Relaxed point defects in ZnInGaO4 (R3m)

Each is one defect in a periodic cell, named by the atoms that it adds and removes. Nearby atoms may have rearranged, and its site needn't be the most stable one. Unless it was free, the lattice is the bulk crystal's, which may come from another functional.

One O vacancy (Ga12In12O47Zn12), relaxed in r2SCAN:
83
Lattice="3.3105 -3.8227 -8.588 -6.6211 1.9113 -8.588 13.2421 7.6453 17.1759" pbc="T T T"
O -3.31 0.003 -12.716
O 0.006 0.006 -12.703
In -0.003 -1.912 -11.628
O -1.66 -0.962 -10.574
O 1.657 -0.96 -10.568
Zn 1.617 -0.964 -8.591
Zn -3.309 1.887 -8.598
Zn -0.027 1.865 -8.556
O 3.311 -1.902 -8.034
O -1.683 0.879 -8.022
O 1.674 0.958 -8.024
Ga 3.312 -1.906 -6.075
O 1.638 -0.966 -6.079
O 4.967 -0.933 -6.08
Ga -1.675 0.936 -6.06
Ga 1.651 0.947 -6.062
Ga 4.971 0.975 -6.061
O -3.309 1.914 -6.054
O -0.018 1.894 -6.089
O 3.308 1.904 -6.05
O -1.655 0.918 -4.101
O 1.65 0.952 -4.11
O 5.004 0.975 -4.101
O 0.003 3.822 -4.125
O 3.345 3.838 -4.106
O 6.619 3.821 -3.922
In 1.657 -0.962 -3.037
In 4.966 -0.961 -3.037
In 0.001 1.911 -3.033
In 3.314 1.911 -3.045
In 6.621 1.887 -2.909
O 3.316 0.001 -1.984
O 1.658 2.873 -1.98
O 0.031 0.013 -1.943
O 6.622 -0.034 -1.943
O 8.304 2.849 -1.92
O 4.939 2.853 -1.919
Zn 1.667 2.91 -0.003
Zn 8.329 2.848 0.051
Zn 4.943 2.901 0.051
O 3.295 1.891 0.568
O 6.621 1.902 0.558
O 10.021 1.918 0.57
O 1.706 4.831 0.566
O 4.905 4.838 0.569
O 8.274 4.787 0.564
Ga 3.306 1.917 2.526
Ga 6.623 1.906 2.518
Ga 9.962 1.899 2.528
O 11.667 2.82 2.483
O 4.966 2.888 2.493
O 8.299 2.852 2.489
Ga 4.957 4.804 2.53
Ga 8.287 4.775 2.523
Ga 11.609 4.758 2.524
O 6.624 5.737 2.513
O 9.956 5.726 2.497
O 3.307 5.827 2.481
O 11.591 4.734 4.479
O 4.935 4.8 4.483
O 8.274 4.773 4.464
O 6.582 7.664 4.482
In 4.968 2.866 5.547
In 9.933 5.735 5.534
In 8.28 2.867 5.551
In 6.623 5.738 5.552
In 11.562 2.881 5.679
O 6.616 3.82 6.603
O 9.901 3.844 6.638
O 8.279 6.689 6.602
O 13.245 3.852 6.665
Zn 6.643 3.83 8.578
Zn 13.222 3.849 8.633
Zn 9.92 4.12 8.638
Zn 8.522 6.549 8.607
Zn 11.344 6.552 8.606
Zn 6.664 9.535 8.62
O 13.168 5.774 9.158
O 8.305 8.523 9.153
Ga 13.218 5.737 11.116
O 11.504 6.646 11.075
Ga 9.93 5.735 11.414
In 11.607 6.701 14.261
